Relaxed structures: I4/mmm In(101) on I4/mcm Pt3Ge(101)

3 cells of In(101) on 1 of Pt3Ge(101), with [13-1] along [010]; the film is strained by −2.6% and −3.9% in the plane and +5.2% along its normal. The learned potential PET-MAD placed the film on the substrate, for up to three pairs of terminations. DFT then relaxed up to 6 Å on each side of the interface, with the rest of the substrate held and the rest of the film rigid, and the same atoms of each slab alone.

The interface (Ge6In15Pt18), relaxed in r2SCAN+rVV10:
39
Lattice="5.5188 0 0 2.7594 4.8511 0 0 0 38.4" pbc="T T F"
Ge 5.639 3.516 6.521
Pt 1.71 0.767 6.651
Pt 2.572 3.594 6.828
Pt 4.367 1.437 6.896
Pt 6.441 2.44 8.745
Ge 5.339 0.242 8.863
Pt 2.816 0.325 9.116
Pt 3.8 2.965 9.296
Pt 7.24 4.014 11.01
Ge 2.759 1.783 11.275
Pt 5.519 1.783 11.275
Pt 4.46 4.391 11.54
Pt 3.818 0.744 13.281
Ge 5.723 3.253 13.353
Pt 2.743 3.291 13.46
Pt 1.045 0.946 13.929
Pt 4.598 2.524 15.416
Pt 2.931 0.2 15.84
Pt 1.834 2.837 15.968
Ge 5.546 0.264 16.07
Ge 2.897 1.635 17.874
Pt 4.02 3.808 17.886
Pt 5.933 1.722 18.146
Pt 6.741 4.37 18.483
In 4.705 4.425 20.445
In 4.738 1.176 20.59
In 2.004 2.77 20.614
In 4.778 4.485 23.459
In 4.797 1.262 23.555
In 2.022 2.877 23.596
In 3.083 1.494 26.363
In 5.842 3.111 26.363
In 3.083 4.728 26.363
In 1.231 1.519 29.164
In 3.99 3.136 29.164
In 6.75 4.753 29.164
In 4.895 1.527 31.957
In 2.135 3.144 31.957
In 4.895 4.761 31.957

The strained slab of I4/mmm In(101) alone (In15), relaxed in r2SCAN+rVV10:
15
Lattice="5.5188 0 0 2.7594 4.8511 0 0 0 25.6" pbc="T T F"
In 1.165 1.365 7.211
In 3.923 2.984 7.208
In 6.682 4.599 7.208
In 4.815 1.329 10.004
In 2.058 2.942 10.013
In 4.814 4.558 10.015
In 2.99 1.337 12.797
In 5.749 2.954 12.797
In 2.99 4.571 12.797
In 1.138 1.362 15.599
In 3.898 2.979 15.599
In 6.657 4.596 15.599
In 4.802 1.37 18.392
In 2.043 2.987 18.392
In 4.802 4.604 18.392
